Relaxed point defects in CdP2 (P43212)

Each is one defect in a periodic cell, named by the atoms that it adds and removes. Nearby atoms may have rearranged, and its site needn't be the most stable one. Unless it was free, the lattice is the bulk crystal's, which may come from another functional.

One interstitial Pd atom (Cd32P64Pd), loosely relaxed in r2SCAN:
97
Lattice="10.6356 0 0 0 10.6356 0 0 0 19.8375" pbc="T T T"
Pd 0.354 1.911 0.817
Cd 3.271 0.845 0.941
Cd 3.259 6.021 0.95
Cd 8.477 0.788 0.957
Cd 8.658 6.105 0.975
P 6.821 4.287 1.317
P 1.533 9.574 1.287
P 6.787 9.569 1.309
P 1.436 4.107 1.364
P 7.833 2.785 2.498
P 5.188 5.197 2.5
P 10.514 5.153 2.54
P 2.551 8.052 2.454
P 7.886 8.102 2.471
P 5.171 10.502 2.497
P 10.598 10.546 2.464
P 2.575 2.737 2.592
P 9.5 9.062 3.635
P 4.223 3.709 3.728
P 9.447 3.682 3.71
P 4.159 8.982 3.658
Cd 5.967 1.831 4.03
Cd 0.645 7.187 3.998
Cd 5.988 7.166 3.998
Cd 0.631 1.861 4.075
Cd 8.762 4.66 5.95
Cd 3.456 9.957 5.915
Cd 8.793 9.967 5.918
Cd 3.461 4.662 5.951
P 1.625 1.133 6.296
P 6.949 1.135 6.271
P 1.613 6.466 6.259
P 6.929 6.464 6.267
P 0.116 0.102 7.448
P 5.436 0.103 7.423
P 0.116 5.428 7.431
P 5.435 5.432 7.446
P 2.525 2.768 7.477
P 7.839 2.764 7.471
P 2.521 8.083 7.461
P 7.843 8.088 7.454
P 1.015 3.807 8.633
P 6.335 3.802 8.635
P 1.021 9.114 8.638
P 6.341 9.124 8.625
Cd 4.502 1.988 8.964
Cd 9.815 1.996 8.968
Cd 4.5 7.322 8.963
Cd 9.813 7.311 8.961
Cd 1.988 4.514 10.883
Cd 7.312 4.509 10.88
Cd 1.989 9.834 10.883
Cd 7.304 9.831 10.881
P 3.805 1.031 11.226
P 9.117 1.031 11.222
P 3.798 6.356 11.214
P 9.116 6.351 11.219
P 0.106 0.135 12.419
P 5.43 0.133 12.427
P 2.765 2.538 12.384
P 8.085 2.538 12.387
P 0.106 5.457 12.415
P 5.428 5.458 12.403
P 2.769 7.865 12.378
P 8.081 7.859 12.381
P 1.141 1.637 13.585
P 6.471 1.633 13.594
P 1.139 6.97 13.566
P 6.457 6.956 13.576
Cd 4.675 3.475 13.883
Cd 9.968 3.479 13.915
Cd 4.65 8.794 13.922
Cd 9.956 8.797 13.921
Cd 1.85 0.644 15.827
Cd 1.907 6.011 15.787
Cd 7.171 6.006 15.83
Cd 7.188 0.707 15.872
P 3.748 4.203 16.13
P 8.994 4.181 16.165
P 3.706 9.49 16.188
P 9.001 9.502 16.176
P 10.494 5.308 17.247
P 2.855 2.557 17.287
P 5.219 5.221 17.344
P 10.516 10.518 17.345
P 8.159 2.565 17.425
P 2.793 7.863 17.374
P 8.093 7.885 17.379
P 5.206 10.531 17.355
P 4.305 1.535 18.532
P 9.6 6.847 18.542
P 9.659 1.488 18.582
Cd 0.929 3.505 18.627
P 4.274 6.808 18.556
Cd 6.157 3.335 18.88
Cd 0.817 8.643 18.866
Cd 6.108 8.628 18.879

One interstitial Pd atom (Cd32P64Pd, charge -1, atomic moments summing to 0.4 μB), relaxed in r2SCAN:
97
Lattice="10.6356 0 0 0 10.6356 0 0 0 19.8375" pbc="T T T"
Pd 0.36 1.916 0.818
Cd 3.239 0.831 0.925
Cd 8.468 0.787 0.949
Cd 3.239 6.024 0.955
Cd 8.65 6.103 0.975
P 6.828 4.287 1.318
P 1.546 9.55 1.291
P 6.793 9.57 1.311
P 1.436 4.122 1.352
P 10.597 10.558 2.421
P 7.826 2.774 2.496
P 5.193 5.206 2.488
P 10.52 5.164 2.529
P 2.539 8.027 2.473
P 7.874 8.089 2.474
P 5.171 10.51 2.478
P 2.559 2.728 2.569
P 9.493 9.063 3.623
P 4.213 3.715 3.711
P 9.448 3.685 3.697
P 4.155 8.991 3.654
Cd 5.951 1.834 4.021
Cd 0.614 7.19 4.012
Cd 5.971 7.173 3.996
Cd 0.617 1.849 4.057
Cd 3.466 4.667 5.942
Cd 8.768 4.67 5.939
Cd 3.459 9.96 5.915
Cd 8.795 9.965 5.909
P 1.624 1.135 6.291
P 6.947 1.134 6.269
P 1.614 6.466 6.268
P 6.928 6.467 6.269
P 5.439 0.101 7.433
P 0.119 5.421 7.441
P 0.119 0.099 7.451
P 2.53 2.77 7.476
P 7.847 2.766 7.465
P 5.437 5.429 7.453
P 2.528 8.086 7.469
P 7.849 8.09 7.458
P 1.019 3.798 8.638
P 6.343 3.797 8.634
P 1.022 9.111 8.641
P 6.345 9.118 8.629
Cd 4.506 1.99 8.963
Cd 9.818 1.995 8.964
Cd 4.505 7.324 8.965
Cd 9.818 7.311 8.96
Cd 1.991 4.515 10.88
Cd 7.316 4.511 10.875
Cd 1.993 9.838 10.878
Cd 7.308 9.833 10.878
P 3.805 1.034 11.226
P 9.117 1.034 11.221
P 3.797 6.357 11.213
P 9.116 6.353 11.218
P 0.106 0.134 12.415
P 5.43 0.133 12.422
P 2.77 2.541 12.387
P 8.089 2.54 12.386
P 0.108 5.457 12.413
P 5.429 5.458 12.398
P 2.773 7.868 12.376
P 8.087 7.861 12.381
P 1.145 1.633 13.586
P 6.475 1.629 13.595
P 1.143 6.97 13.567
P 6.461 6.953 13.576
Cd 4.682 3.476 13.887
Cd 9.973 3.478 13.919
Cd 4.657 8.794 13.924
Cd 9.96 8.798 13.927
Cd 1.849 0.639 15.837
Cd 1.915 6.014 15.793
Cd 7.17 6.004 15.837
Cd 7.189 0.704 15.881
P 3.753 4.205 16.135
P 8.994 4.182 16.168
P 3.711 9.49 16.192
P 9.005 9.504 16.185
P 10.496 5.318 17.246
P 2.852 2.556 17.289
P 8.156 2.561 17.428
P 5.223 5.222 17.356
P 2.796 7.863 17.381
P 8.084 7.885 17.381
P 5.208 10.534 17.365
P 10.522 10.519 17.362
P 4.301 1.538 18.535
P 9.592 6.849 18.541
P 9.668 1.5 18.588
Cd 0.928 3.515 18.633
P 4.274 6.808 18.564
Cd 6.156 3.324 18.892
Cd 0.814 8.629 18.881
Cd 6.104 8.622 18.893

One interstitial Pd atom (Cd64P128Pd, charge +2), relaxed in r2SCAN:
193
Lattice="10.6356 10.6356 0 -10.6356 10.6356 0 0 0 19.8375" pbc="T T T"
Pd 2.784 2.786 0.001
Cd -2.063 6.114 0.894
Cd -7.178 11.036 0.937
Cd 3.533 6.294 0.983
Cd -1.965 11.428 0.958
Cd 8.627 11.426 0.979
Cd 3.339 11.452 0.953
Cd 3.326 16.727 0.963
Cd -1.928 16.799 0.984
P -3.81 4.252 1.296
P -9.128 9.469 1.322
P -3.757 9.559 1.321
P 1.523 9.617 1.297
P 6.835 9.601 1.307
P 1.52 14.909 1.312
P -3.73 14.962 1.326
P 1.707 4.467 1.37
P 2.606 2.842 2.438
P -0.141 5.155 2.392
P -2.762 2.764 2.469
P -2.735 8.05 2.478
P 2.571 8.133 2.48
P 7.882 8.11 2.477
P -0.098 10.491 2.51
P 5.22 10.522 2.496
P -2.724 13.414 2.452
P 2.556 13.403 2.472
P -0.085 15.818 2.521
P 5.214 15.8 2.493
P -5.337 15.851 2.532
P 2.566 18.655 2.526
P -0.086 21.118 2.471
P -5.356 10.437 2.563
P -1.106 3.665 3.619
P -6.364 14.301 3.624
P -6.435 8.936 3.704
P -1.116 8.964 3.664
P 4.193 9.029 3.676
P -1.119 14.307 3.674
P 4.176 14.305 3.668
P -1.129 19.643 3.668
Cd 0.674 1.788 3.993
Cd -4.618 7.103 4.014
Cd 0.699 7.14 3.985
Cd -4.57 12.468 4.007
Cd 0.682 12.467 4.018
Cd 5.987 12.478 4.024
Cd 6.016 7.211 4.051
Cd 0.65 17.779 4.059
Cd -1.824 4.627 5.913
Cd 3.503 4.61 5.912
Cd -7.141 9.934 5.947
Cd -1.821 9.938 5.93
Cd 3.476 9.974 5.934
Cd 8.796 9.958 5.933
Cd -1.826 15.267 5.93
Cd 3.474 15.274 5.927
P 1.654 6.421 6.237
P -8.974 11.76 6.248
P -3.663 6.435 6.266
P -3.657 11.757 6.268
P 1.637 11.771 6.271
P 6.959 11.763 6.262
P -3.656 17.084 6.268
P 1.64 17.082 6.288
P 2.551 2.751 7.448
P -5.181 5.413 7.42
P 0.141 5.407 7.408
P 2.539 8.062 7.432
P -10.495 10.739 7.41
P -5.175 10.735 7.427
P 0.134 10.732 7.434
P 5.452 10.737 7.428
P -5.174 16.047 7.416
P 0.129 16.051 7.443
P -2.774 8.066 7.461
P 7.859 8.078 7.467
P -2.77 13.39 7.463
P 2.535 13.396 7.464
P 7.86 13.39 7.452
P 2.538 18.707 7.482
P 1.043 3.787 8.606
P -4.279 9.107 8.619
P 1.039 9.094 8.607
P 6.342 9.107 8.622
P -4.279 14.426 8.618
P 1.031 14.425 8.632
P 6.357 14.429 8.616
P 1.03 19.757 8.625
Cd -0.799 1.98 8.954
Cd -6.115 7.296 8.966
Cd -0.799 7.291 8.958
Cd 4.506 7.293 8.95
Cd -6.116 12.617 8.968
Cd -0.804 12.618 8.976
Cd 4.514 12.625 8.96
Cd -0.807 17.942 8.97
Cd -3.341 4.521 10.872
Cd 1.98 4.52 10.869
Cd -8.656 9.838 10.883
Cd -3.345 9.837 10.88
Cd 1.981 9.831 10.861
Cd 7.306 9.828 10.867
Cd -3.343 15.143 10.886
Cd 1.988 15.15 10.878
P -1.529 6.357 11.217
P 3.789 6.357 11.218
P -6.849 11.679 11.231
P -1.542 11.675 11.23
P 3.79 11.667 11.205
P 9.122 11.664 11.213
P -1.528 16.979 11.215
P 3.792 16.993 11.221
P 0.104 0.141 12.428
P -5.223 5.455 12.416
P 0.099 5.461 12.41
P 5.411 5.462 12.419
P -2.569 7.862 12.377
P 2.754 7.866 12.375
P -5.229 10.778 12.429
P 0.096 10.77 12.403
P 5.416 10.764 12.394
P -7.885 13.188 12.389
P -2.573 13.176 12.404
P 2.761 13.171 12.374
P 8.071 13.173 12.355
P 0.101 16.088 12.409
P -2.556 18.495 12.371
P 2.755 18.497 12.385
P 6.447 12.275 13.549
P 1.125 1.663 13.589
P -4.201 6.974 13.571
P 1.122 6.979 13.569
P 6.448 6.979 13.568
P -4.214 12.291 13.599
P 1.135 12.273 13.566
P 1.128 17.596 13.575
Cd -0.703 3.496 13.89
Cd -6.01 8.813 13.924
Cd -0.698 8.815 13.908
Cd 4.632 8.81 13.907
Cd -6.025 14.14 13.924
Cd -0.663 14.113 13.903
Cd 4.639 14.11 13.91
Cd -0.678 19.431 13.906
Cd -3.533 6.018 15.823
Cd 1.834 6.064 15.829
Cd -8.849 11.31 15.844
Cd 1.831 11.318 15.819
Cd 7.144 11.287 15.778
Cd 1.843 16.623 15.813
Cd -3.425 16.653 15.786
Cd -3.497 11.336 15.851
P -1.701 4.201 16.133
P 3.667 4.271 16.213
P -6.971 9.53 16.218
P -1.673 9.521 16.172
P 3.671 9.517 16.163
P 9.008 9.508 16.169
P -1.608 14.829 16.161
P 3.67 14.812 16.169
P -0.2 5.281 17.272
P 5.215 5.299 17.305
P -0.146 10.539 17.326
P 5.181 10.551 17.315
P 8.019 13.203 17.312
P -0.114 15.858 17.34
P 5.163 15.851 17.343
P -7.872 7.874 17.369
P -2.586 7.902 17.36
P 2.778 7.912 17.385
P -5.481 10.495 17.442
P 10.482 10.552 17.367
P -7.797 13.243 17.402
P -2.504 13.207 17.358
P 2.767 13.192 17.365
P -2.526 18.519 17.36
P -1.167 1.509 18.517
P -6.384 6.826 18.542
P -1.077 6.879 18.516
P 4.326 6.907 18.51
P -1.019 12.16 18.539
P 4.273 12.156 18.525
P -6.173 12.34 18.468
P -1.035 17.472 18.529
Cd 0.401 3.459 18.898
Cd -4.523 8.574 18.942
Cd 0.791 8.672 18.878
Cd 6.163 8.709 18.852
Cd 0.816 13.975 18.883
Cd 6.091 13.963 18.874
Cd -4.345 14.165 18.855
Cd 0.79 19.265 18.859

One interstitial Pd atom (Cd64P128Pd, charge +1, atomic moments summing to 0.6 μB), relaxed in r2SCAN:
193
Lattice="10.6356 10.6356 0 -10.6356 10.6356 0 0 0 19.8375" pbc="T T T"
Pd 2.847 2.847 0.001
Cd -2.034 6.127 0.929
Cd -7.196 11.078 0.924
Cd 3.426 6.227 0.966
Cd -1.98 11.44 0.953
Cd 3.332 11.445 0.955
Cd 8.627 11.427 0.978
Cd 3.33 16.731 0.961
Cd -1.957 16.779 0.972
P -3.802 4.261 1.293
P 1.569 4.453 1.349
P -9.131 9.485 1.316
P -3.78 9.581 1.313
P 1.521 9.61 1.303
P 6.83 9.598 1.305
P -3.766 14.949 1.314
P 1.515 14.913 1.306
P 2.577 2.857 2.421
P -2.766 2.768 2.471
P -0.176 5.206 2.505
P -2.749 8.078 2.471
P 2.56 8.12 2.482
P 7.878 8.105 2.471
P -0.104 10.507 2.498
P 5.214 10.514 2.497
P -2.751 13.417 2.456
P 2.555 13.409 2.466
P -0.098 15.816 2.511
P 5.218 15.803 2.492
P -5.379 15.855 2.511
P 2.559 18.665 2.516
P -0.09 21.118 2.475
P -5.383 10.449 2.561
P -6.417 14.331 3.638
P -1.132 3.662 3.664
P -6.444 8.939 3.704
P -1.133 8.998 3.662
P 4.185 9.018 3.675
P -1.134 14.308 3.668
P 4.176 14.309 3.664
P -1.136 19.642 3.668
Cd 0.686 1.805 3.971
Cd -4.619 7.112 4.012
Cd 0.682 7.176 4.016
Cd 6.005 7.192 4.03
Cd -4.619 12.493 4.008
Cd 0.678 12.473 4.009
Cd 5.982 12.474 4.016
Cd 0.647 17.776 4.044
Cd -1.836 4.628 5.937
Cd 3.485 4.633 5.918
Cd -7.152 9.946 5.942
Cd -1.84 9.957 5.926
Cd 3.473 9.969 5.93
Cd 8.79 9.967 5.926
Cd -1.836 15.274 5.926
Cd 3.473 15.278 5.924
P -8.98 11.772 6.238
P -3.67 6.442 6.27
P 1.647 6.446 6.256
P -3.677 11.773 6.263
P 1.635 11.773 6.264
P 6.952 11.771 6.266
P -3.667 17.091 6.263
P 1.634 17.085 6.279
P 2.541 2.759 7.45
P -5.187 5.416 7.423
P 0.139 5.418 7.42
P -10.494 10.745 7.402
P -5.184 10.74 7.427
P 0.13 10.735 7.425
P 5.446 10.737 7.426
P -5.181 16.057 7.417
P 0.127 16.053 7.437
P -2.78 8.076 7.461
P 2.535 8.076 7.455
P 7.858 8.082 7.461
P -2.782 13.396 7.464
P 2.532 13.398 7.46
P 7.85 13.39 7.47
P 2.528 18.712 7.474
P 1.037 3.793 8.615
P -4.287 9.112 8.62
P 1.03 9.109 8.619
P 6.347 9.113 8.62
P -4.289 14.435 8.622
P 1.027 14.427 8.628
P 6.343 14.429 8.625
P 1.023 19.761 8.623
Cd -0.798 1.979 8.958
Cd -6.124 7.301 8.962
Cd -0.806 7.301 8.962
Cd 4.51 7.301 8.958
Cd -6.126 12.623 8.965
Cd -0.808 12.618 8.965
Cd 4.505 12.62 8.96
Cd -0.809 17.944 8.966
Cd -3.335 4.511 10.876
Cd 1.987 4.51 10.873
Cd -8.657 9.837 10.88
Cd -3.335 9.829 10.876
Cd 1.982 9.827 10.873
Cd 7.308 9.825 10.871
Cd -3.334 15.146 10.88
Cd 1.985 15.14 10.878
P -1.524 6.348 11.217
P 3.799 6.347 11.216
P -6.843 11.673 11.222
P -1.526 11.665 11.218
P 3.791 11.663 11.21
P 9.125 11.658 11.215
P -1.523 16.983 11.218
P 3.794 16.978 11.212
P 0.109 0.142 12.435
P -5.22 5.449 12.414
P 0.105 5.451 12.41
P 5.421 5.455 12.419
P -2.559 7.856 12.378
P 2.761 7.854 12.375
P -5.218 10.775 12.417
P 0.1 10.766 12.412
P 5.417 10.762 12.4
P -7.877 13.177 12.388
P -2.559 13.171 12.382
P 2.763 13.167 12.378
P 8.076 13.163 12.363
P 0.102 16.082 12.411
P -2.553 18.494 12.377
P 2.755 18.486 12.368
P 1.137 1.657 13.599
P -4.194 6.966 13.568
P 1.137 6.958 13.575
P 6.455 6.969 13.573
P -4.19 12.283 13.582
P 1.137 12.271 13.573
P 6.449 12.27 13.559
P 1.136 17.587 13.572
Cd -0.69 3.484 13.896
Cd -6.008 8.8 13.9
Cd -0.678 8.796 13.912
Cd 4.638 8.8 13.911
Cd -6.002 14.121 13.919
Cd -0.668 14.109 13.907
Cd 4.642 14.108 13.914
Cd -0.669 19.426 13.912
Cd -3.523 6.016 15.825
Cd 1.859 6.016 15.83
Cd -3.46 11.318 15.821
Cd 1.837 11.314 15.828
Cd 7.141 11.282 15.794
Cd -3.443 16.641 15.807
Cd 1.839 16.618 15.821
Cd -8.831 11.322 15.867
P -1.697 4.192 16.133
P 3.696 4.218 16.199
P -6.974 9.503 16.173
P -1.638 9.503 16.176
P 3.672 9.502 16.17
P 9.007 9.5 16.17
P -1.618 14.821 16.163
P 3.674 14.811 16.173
P -0.187 5.254 17.275
P 5.22 5.256 17.326
P -5.429 10.46 17.331
P -0.129 10.532 17.339
P 5.18 10.538 17.325
P 8.03 13.195 17.322
P -0.122 15.85 17.339
P 5.167 15.854 17.344
P -7.868 7.87 17.367
P -2.557 7.887 17.366
P 2.782 7.885 17.382
P 10.483 10.547 17.362
P -7.78 13.213 17.418
P -2.516 13.196 17.356
P 2.773 13.191 17.372
P -2.531 18.515 17.367
P -1.151 1.505 18.522
P -6.374 6.834 18.544
P -1.055 6.856 18.524
P 4.314 6.87 18.523
P -6.185 12.203 18.489
P -1.026 12.157 18.535
P 4.277 12.151 18.531
P -1.038 17.466 18.532
Cd 0.444 3.44 18.912
Cd -4.509 8.602 18.908
Cd 0.804 8.657 18.884
Cd 6.144 8.679 18.865
Cd 0.809 13.968 18.883
Cd 6.096 13.966 18.876
Cd -4.411 14.06 18.871
Cd 0.792 19.263 18.859
